Relaxed structures from a DFT study of interstitial N at the 30° Shockley partial in Si (Fd-3m)

They can include metastable forms and reference structures, such as a clean host or a free molecule. Learned potentials proposed many of the starting structures, and made any amorphous part.

The defect in the dipole's cell (NSi576, charge +1), relaxed in r2SCAN:
577
Lattice="20.5541 -18.8822 0.9265 19.5229 18.8822 -0.7957 0 0 15.3992" pbc="T T T"
Si 11.992 9.058 -0.346
Si 27.571 9.818 -0.259
Si 14.214 9.893 -0.256
Si 14.228 12.296 -0.266
Si 16.498 5.9 -0.166
Si 25.385 6.667 -0.173
Si 25.365 9.016 -0.182
Si 21.018 2.742 -0.052
Si 16.548 3.541 -0.094
Si 23.227 3.529 -0.074
Si 23.174 5.881 -0.127
Si 18.725 6.672 -0.131
Si 18.708 9.029 -0.146
Si 20.933 9.808 -0.136
Si 20.944 12.164 -0.105
Si 23.164 12.949 -0.128
Si 16.502 12.976 -0.128
Si 23.201 15.305 -0.059
Si 16.617 15.326 0.008
Si 18.846 16.119 0.01
Si 12.381 -0.409 0.138
Si 14.551 0.393 0.063
Si 21.116 0.388 0.055
Si 25.751 -2.747 0.237
Si 12.422 -2.778 0.267
Si 10.29 -6.037 0.441
Si 10.286 -3.728 0.44
Si 30.35 -3.433 0.423
Si 30.321 -5.821 0.483
Si 8.051 -6.731 0.56
Si 5.884 -2.774 0.676
Si 32.605 -2.671 0.92
Si 5.96 -0.392 0.855
Si 3.797 0.411 0.951
Si 39.584 -0.397 1.094
Si 37.404 0.424 1.168
Si 4.071 2.766 1.169
Si 6.338 3.532 1.244
Si 6.38 5.897 1.316
Si 32.838 -0.339 1.361
Si 33.118 3.635 1.482
Si 33.135 5.966 1.508
Si 8.628 6.652 1.509
Si 28.704 6.71 1.618
Si 28.691 9.049 1.638
Si 10.875 9.85 1.558
Si 9.191 -0.625 1.72
Si 10.952 2.699 1.675
Si 30.911 2.888 1.676
Si 13.135 5.892 1.662
Si 26.507 5.893 1.741
Si 15.359 6.7 1.729
Si 15.344 9.075 1.692
Si 24.35 2.744 1.85
Si 13.174 3.526 1.751
Si 26.55 3.54 1.791
Si 19.843 5.883 1.803
Si 22.062 6.664 1.798
Si 22.041 9.016 1.785
Si 17.588 9.818 1.772
Si 24.257 9.797 1.752
Si 24.258 12.146 1.778
Si 17.604 12.176 1.802
Si 19.839 12.956 1.827
Si 28.84 -0.369 1.947
Si 24.475 0.391 1.934
Si 17.678 2.748 1.851
Si 19.896 3.529 1.861
Si 19.914 15.311 1.922
Si 22.134 16.108 1.898
Si 15.595 -0.398 2.036
Si 22.269 -0.399 1.97
Si 11.249 0.372 2.035
Si 17.799 0.395 1.996
Si 17.984 -16.093 2.127
Si 20.208 -15.308 2.096
Si 20.172 -3.533 2.106
Si 15.721 -2.752 2.124
Si 22.389 -2.751 2.106
Si 20.248 -12.953 2.161
Si 22.477 -12.173 2.171
Si 15.827 -12.149 2.222
Si 15.823 -9.802 2.24
Si 22.487 -9.814 2.196
Si 18.038 -9.022 2.198
Si 24.72 -9.037 2.237
Si 18.012 -6.67 2.18
Si 24.705 -6.675 2.211
Si 13.569 -5.907 2.247
Si 20.228 -5.887 2.165
Si 13.525 -3.553 2.193
Si 26.902 -3.524 2.199
Si 26.936 -5.886 2.283
Si 9.174 -2.885 2.332
Si 29.128 -2.697 2.275
Si 30.892 0.634 2.299
Si 29.201 -9.847 2.388
Si 11.389 -9.068 2.359
Si 11.375 -6.73 2.377
Si 31.452 -6.649 2.437
Si 6.947 -5.961 2.505
Si 33.698 -5.886 2.633
Si 6.967 -3.621 2.552
Si 7.263 0.364 2.703
Si 33.764 -3.53 2.779
Si 36.031 -2.757 2.841
Si 2.734 -0.406 2.873
Si 0.549 0.406 2.936
Si 36.304 -0.404 3.068
Si 34.141 0.402 3.198
Si 7.481 2.706 3.152
Si 34.209 2.781 3.349
Si 32.027 6.725 3.45
Si 9.75 3.434 3.532
Si 9.754 5.826 3.467
Si 11.993 9.032 3.509
Si 29.792 3.723 3.565
Si 29.788 6.029 3.56
Si 11.988 6.651 3.563
Si 14.231 9.816 3.625
Si 27.586 9.803 3.593
Si 14.259 12.182 3.637
Si 14.317 2.741 3.718
Si 27.654 2.772 3.72
Si 16.491 5.896 3.672
Si 23.183 5.882 3.721
Si 18.72 6.669 3.717
Si 25.395 6.671 3.674
Si 18.707 9.025 3.699
Si 25.371 9.021 3.667
Si 20.933 9.807 3.711
Si 20.948 12.163 3.74
Si 23.172 12.948 3.719
Si 16.499 12.957 3.734
Si 27.693 0.405 3.84
Si 21.025 2.745 3.795
Si 16.541 3.536 3.75
Si 23.234 3.529 3.772
Si 16.561 15.316 3.834
Si 23.229 15.306 3.791
Si 18.952 -0.391 3.913
Si 25.521 -0.396 3.907
Si 14.438 0.39 3.943
Si 21.157 0.393 3.892
Si 18.801 16.109 3.852
Si 21.288 -16.109 4.013
Si 23.528 -15.318 4.03
Si 16.841 -3.537 4.049
Si 19.046 -2.745 4.018
Si 12.227 -0.428 4.045
Si 16.892 -15.301 4.072
Si 23.58 -12.96 4.099
Si 16.922 -12.948 4.129
Si 19.142 -12.167 4.095
Si 19.145 -9.811 4.119
Si 21.368 -9.031 4.117
Si 21.344 -6.675 4.098
Si 16.899 -5.889 4.106
Si 23.569 -5.896 4.119
Si 23.516 -3.541 4.051
Si 12.416 -2.774 4.124
Si 25.736 -2.744 4.084
Si 25.821 -12.186 4.158
Si 25.842 -9.819 4.175
Si 14.713 -9.026 4.175
Si 14.69 -6.678 4.161
Si 28.087 -6.66 4.232
Si 12.508 -9.829 4.26
Si 28.082 -9.039 4.285
Si 10.247 -5.919 4.3
Si 30.325 -5.838 4.322
Si 10.228 -3.557 4.304
Si 30.343 -3.451 4.262
Si 8.049 -6.732 4.413
Si 5.93 -2.796 4.522
Si 6.142 -0.433 4.643
Si 32.621 -2.72 4.669
Si 30.934 0.619 4.746
Si 3.936 0.391 4.757
Si 39.505 -0.406 4.974
Si 37.313 0.4 5.05
Si 4.09 2.755 5.01
Si 32.983 -0.397 5.075
Si 6.351 3.518 5.078
Si 6.386 5.886 5.157
Si 33.135 3.616 5.291
Si 33.142 5.952 5.348
Si 30.933 2.869 5.396
Si 8.631 6.643 5.354
Si 10.871 9.835 5.406
Si 10.923 2.679 5.54
Si 13.127 5.868 5.518
Si 28.699 6.716 5.525
Si 28.69 9.053 5.518
Si 13.158 3.501 5.607
Si 26.54 3.548 5.642
Si 26.5 5.899 5.6
Si 15.364 6.651 5.589
Si 22.062 6.663 5.644
Si 15.364 9.008 5.551
Si 22.039 9.015 5.634
Si 17.593 9.802 5.623
Si 24.255 9.793 5.603
Si 24.253 12.142 5.633
Si 17.619 12.161 5.649
Si 28.978 -0.354 5.694
Si 24.342 2.747 5.708
Si 17.68 2.756 5.698
Si 19.899 3.531 5.708
Si 19.844 5.885 5.651
Si 19.848 12.95 5.674
Si 22.132 16.106 5.732
Si 15.63 -0.396 5.842
Si 22.241 -0.399 5.848
Si 17.824 0.401 5.817
Si 24.438 0.394 5.827
Si 19.903 15.307 5.753
Si 17.962 -16.113 5.979
Si 20.19 -15.316 5.951
Si 20.238 -12.959 6.014
Si 22.467 -12.174 6.024
Si 22.482 -9.815 6.046
Si 18.036 -9.024 6.049
Si 18.007 -6.672 6.033
Si 20.222 -5.889 6.016
Si 13.533 -3.555 6.043
Si 20.159 -3.535 5.954
Si 26.898 -3.516 6.04
Si 15.728 -2.751 5.968
Si 22.37 -2.752 5.95
Si 11.09 0.348 5.986
Si 15.828 -12.152 6.068
Si 15.821 -9.805 6.09
Si 24.715 -9.036 6.087
Si 24.703 -6.674 6.058
Si 13.575 -5.908 6.091
Si 26.936 -5.883 6.123
Si 29.132 -2.691 6.096
Si 29.198 -9.857 6.234
Si 11.389 -9.07 6.191
Si 11.38 -6.733 6.182
Si 31.441 -6.666 6.282
Si 9.149 -2.877 6.311
Si 6.94 -5.966 6.361
Si 6.951 -3.628 6.433
Si 33.688 -5.909 6.478
Si 33.738 -3.542 6.578
Si 35.998 -2.765 6.69
Si 2.786 -0.407 6.667
Si 0.593 0.397 6.739
Si 7.097 0.391 6.657
Si 9.146 -0.624 6.965
Si 36.16 -0.403 6.955
Si 7.452 2.722 7.022
Si 33.953 0.413 7.089
Si 34.162 2.776 7.2
Si 9.744 5.826 7.321
Si 32.034 6.704 7.298
Si 9.734 3.439 7.388
Si 29.854 3.53 7.405
Si 29.835 5.894 7.406
Si 11.983 6.642 7.414
Si 11.99 9.019 7.355
Si 27.571 9.816 7.448
Si 14.28 12.126 7.444
Si 16.499 5.895 7.539
Si 25.384 6.668 7.529
Si 25.364 9.016 7.52
Si 14.239 9.773 7.461
Si 27.842 0.423 7.632
Si 14.331 2.741 7.568
Si 21.016 2.743 7.648
Si 27.657 2.766 7.561
Si 16.549 3.538 7.608
Si 23.225 3.531 7.626
Si 23.172 5.883 7.574
Si 18.726 6.67 7.571
Si 18.709 9.026 7.555
Si 20.934 9.806 7.564
Si 20.944 12.162 7.594
Si 16.507 12.942 7.574
Si 23.164 12.947 7.572
Si 23.201 15.303 7.641
Si 25.627 -0.394 7.725
Si 16.566 15.301 7.665
Si 18.809 16.104 7.692
Si 12.381 -0.409 7.839
Si 18.909 -0.393 7.775
Si 14.551 0.393 7.763
Si 21.114 0.389 7.754
Si 21.293 -16.117 7.854
Si 16.864 -15.322 7.922
Si 23.533 -15.326 7.869
Si 23.58 -12.967 7.942
Si 19.13 -12.176 7.946
Si 21.341 -6.678 7.946
Si 16.836 -3.536 7.903
Si 23.494 -3.54 7.889
Si 19.042 -2.747 7.872
Si 25.708 -2.747 7.906
Si 16.909 -12.963 7.979
Si 25.822 -12.199 8.001
Si 19.14 -9.819 7.968
Si 25.836 -9.831 8.021
Si 14.706 -9.035 8.026
Si 21.363 -9.035 7.967
Si 14.68 -6.684 8.014
Si 16.889 -5.891 7.958
Si 23.564 -5.898 7.964
Si 12.424 -2.778 7.968
Si 12.496 -9.828 8.111
Si 28.074 -9.051 8.13
Si 28.068 -6.672 8.076
Si 10.289 -6.037 8.143
Si 10.288 -3.728 8.143
Si 30.298 -3.467 8.092
Si 30.303 -5.854 8.16
Si 8.051 -6.733 8.264
Si 5.885 -2.776 8.377
Si 32.562 -2.72 8.465
Si 5.959 -0.394 8.555
Si 3.795 0.407 8.649
Si 39.556 -0.41 8.783
Si 37.363 0.39 8.842
Si 4.068 2.762 8.868
Si 6.335 3.526 8.944
Si 32.844 -0.41 9.029
Si 6.373 5.889 9.015
Si 33.121 3.576 9.177
Si 33.138 5.924 9.206
Si 8.623 6.639 9.207
Si 28.707 6.7 9.329
Si 28.692 9.042 9.344
Si 10.865 9.818 9.252
Si 9.191 -0.625 9.42
Si 10.952 2.697 9.377
Si 30.913 2.836 9.374
Si 13.136 5.886 9.369
Si 26.506 5.892 9.443
Si 15.366 6.678 9.45
Si 15.356 9.043 9.424
Si 13.174 3.521 9.455
Si 26.548 3.54 9.494
Si 19.843 5.883 9.506
Si 22.061 6.664 9.5
Si 22.04 9.016 9.487
Si 17.592 9.812 9.477
Si 24.256 9.797 9.454
Si 24.258 12.146 9.479
Si 17.612 12.171 9.507
Si 19.843 12.954 9.529
Si 28.825 -0.37 9.642
Si 24.471 0.39 9.634
Si 17.678 2.749 9.556
Si 24.349 2.744 9.552
Si 19.896 3.529 9.563
Si 19.897 15.31 9.608
Si 22.122 16.107 9.589
Si 15.595 -0.397 9.738
Si 22.266 -0.4 9.67
Si 11.249 0.37 9.736
Si 17.799 0.396 9.699
Si 17.965 -16.123 9.818
Si 20.191 -15.324 9.792
Si 20.168 -3.535 9.806
Si 15.723 -2.752 9.827
Si 22.384 -2.753 9.807
Si 20.236 -12.967 9.859
Si 15.82 -12.165 9.92
Si 22.466 -12.185 9.87
Si 15.819 -9.814 9.939
Si 22.475 -9.826 9.894
Si 24.706 -9.051 9.933
Si 18.033 -9.029 9.897
Si 18.009 -6.675 9.88
Si 24.681 -6.692 9.905
Si 13.569 -5.907 9.947
Si 20.225 -5.891 9.865
Si 13.527 -3.553 9.895
Si 26.811 -3.548 9.863
Si 29.003 -2.719 9.876
Si 26.906 -5.908 9.967
Si 9.174 -2.885 10.033
Si 30.911 0.567 10.005
Si 29.188 -9.864 10.083
Si 11.389 -9.07 10.061
Si 11.376 -6.731 10.079
Si 31.424 -6.686 10.112
Si 6.946 -5.959 10.206
Si 33.81 -3.675 10.249
Si 33.7 -6.02 10.274
Si 6.966 -3.62 10.252
Si 7.263 0.366 10.402
Si 36.031 -2.781 10.534
Si 2.725 -0.406 10.568
Si 0.535 0.399 10.624
Si 36.3 -0.424 10.769
Si 34.118 0.298 10.93
Si 7.482 2.708 10.852
Si 34.195 2.71 11.057
Si 32.031 6.706 11.143
Si 9.751 3.437 11.233
Si 9.754 5.83 11.169
Si 11.991 9.042 11.214
Si 29.808 3.675 11.272
Si 29.798 5.994 11.263
Si 11.988 6.658 11.266
Si 14.224 9.841 11.336
Si 27.585 9.804 11.293
Si 14.248 12.223 11.345
Si 14.318 2.741 11.422
Si 27.654 2.762 11.421
Si 16.493 5.894 11.391
Si 23.183 5.881 11.422
Si 18.721 6.669 11.422
Si 25.395 6.671 11.376
Si 18.708 9.027 11.405
Si 25.37 9.02 11.368
Si 20.933 9.808 11.414
Si 20.949 12.166 11.443
Si 16.501 12.963 11.435
Si 23.172 12.951 11.419
Si 27.689 0.397 11.54
Si 21.025 2.743 11.497
Si 16.542 3.534 11.46
Si 23.234 3.527 11.474
Si 16.562 15.319 11.541
Si 23.223 15.308 11.485
Si 18.802 16.114 11.545
Si 18.953 -0.393 11.614
Si 25.517 -0.403 11.606
Si 14.438 0.39 11.645
Si 21.157 0.39 11.594
Si 21.281 -16.116 11.708
Si 23.522 -15.324 11.727
Si 19.05 -2.748 11.722
Si 12.227 -0.427 11.747
Si 16.874 -15.334 11.766
Si 16.911 -12.971 11.826
Si 23.572 -12.967 11.798
Si 19.132 -12.181 11.794
Si 19.138 -9.822 11.818
Si 21.362 -9.038 11.817
Si 21.339 -6.68 11.798
Si 16.899 -5.892 11.806
Si 23.564 -5.902 11.821
Si 16.844 -3.539 11.751
Si 23.51 -3.546 11.756
Si 12.416 -2.774 11.825
Si 25.728 -2.75 11.788
Si 25.814 -12.197 11.858
Si 25.826 -9.833 11.874
Si 14.712 -9.033 11.873
Si 14.69 -6.683 11.86
Si 28.035 -6.695 11.922
Si 30.089 -3.528 11.853
Si 32.351 -3.052 11.88
Si 12.509 -9.842 11.956
Si 28.065 -9.065 11.982
Si 10.246 -5.918 11.999
Si 30.271 -5.908 11.996
Si 10.227 -3.556 12.004
Si 8.049 -6.73 12.113
Si 5.925 -2.792 12.218
Si 6.14 -0.429 12.341
Si 3.934 0.394 12.452
Si 30.978 0.523 12.465
Si 39.51 -0.402 12.675
Si 37.322 0.408 12.745
Si 4.09 2.759 12.708
Si 6.353 3.524 12.778
Si 6.39 5.894 12.857
Si 33.065 -0.412 12.956
Si 33.138 3.597 12.989
Si 33.141 5.94 13.044
Si 30.951 2.807 13.103
Si 8.636 6.659 13.054
Si 10.878 9.879 13.102
N 33.028 -2.178 13.178
Si 10.924 2.684 13.241
Si 13.127 5.878 13.221
Si 28.702 6.709 13.216
Si 28.691 9.048 13.211
Si 13.159 3.508 13.309
Si 26.543 3.542 13.344
Si 26.502 5.894 13.299
Si 15.357 6.678 13.297
Si 22.063 6.664 13.345
Si 15.351 9.047 13.266
Si 22.04 9.016 13.334
Si 17.59 9.813 13.325
Si 24.255 9.795 13.302
Si 24.253 12.144 13.332
Si 28.975 -0.366 13.391
Si 24.345 2.743 13.409
Si 17.683 2.751 13.401
Si 19.899 3.53 13.409
Si 19.845 5.884 13.352
Si 17.615 12.172 13.355
Si 19.847 12.956 13.375
Si 22.133 16.11 13.429
Si 15.631 -0.398 13.542
Si 22.244 -0.402 13.55
Si 17.826 0.397 13.519
Si 24.441 0.389 13.529
Si 19.905 15.314 13.453
Si 20.193 -15.313 13.648
Si 17.966 -16.106 13.674
Si 20.238 -12.957 13.712
Si 22.468 -12.173 13.723
Si 22.482 -9.814 13.746
Si 18.035 -9.027 13.748
Si 18.008 -6.674 13.733
Si 20.224 -5.892 13.718
Si 13.533 -3.556 13.742
Si 20.167 -3.537 13.659
Si 26.907 -3.519 13.746
Si 15.728 -2.753 13.668
Si 22.382 -2.755 13.662
Si 11.09 0.351 13.686
Si 15.827 -12.161 13.764
Si 15.82 -9.81 13.788
Si 24.715 -9.036 13.789
Si 24.702 -6.674 13.761
Si 13.575 -5.91 13.789
Si 26.936 -5.886 13.832
Si 29.147 -2.694 13.819
Si 29.204 -9.836 13.936
Si 11.389 -9.072 13.883
Si 11.379 -6.735 13.878
Si 31.435 -6.603 13.975
Si 9.146 -2.875 14.009
Si 6.94 -5.962 14.059
Si 33.643 -5.686 14.1
Si 6.947 -3.624 14.13
Si 33.811 -3.228 14.389
Si 36.104 -2.713 14.438
Si 2.791 -0.403 14.366
Si 0.602 0.406 14.438
Si 7.096 0.396 14.355
Si 9.145 -0.622 14.663
Si 36.212 -0.354 14.686
Si 7.453 2.728 14.722
Si 34.021 0.507 14.881
Si 34.186 2.848 14.923
Si 9.75 5.842 15.021
Si 32.032 6.712 14.989
Si 9.737 3.45 15.087
Si 29.859 3.529 15.093
Si 29.836 5.894 15.096
Si 11.986 6.671 15.111
Si 27.849 0.413 15.338
Si 14.331 2.741 15.266
Si 27.665 2.759 15.261
Si 25.634 -0.398 15.427
Si 18.911 -0.396 15.474
Si 21.298 -16.109 15.552
Si 16.892 -15.293 15.626
Si 23.538 -15.32 15.568
Si 23.585 -12.96 15.641
Si 19.142 -12.163 15.647
Si 21.349 -6.672 15.648
Si 16.836 -3.537 15.602
Si 23.525 -3.536 15.601
Si 19.043 -2.749 15.573
Si 16.922 -12.942 15.68
Si 25.828 -12.19 15.702
Si 19.147 -9.809 15.669
Si 25.845 -9.821 15.722
Si 14.707 -9.035 15.723
Si 21.37 -9.028 15.669
Si 14.68 -6.684 15.712
Si 16.89 -5.891 15.657
Si 23.575 -5.892 15.671
Si 12.494 -9.823 15.805
Si 28.084 -9.035 15.835
Si 28.086 -6.654 15.785
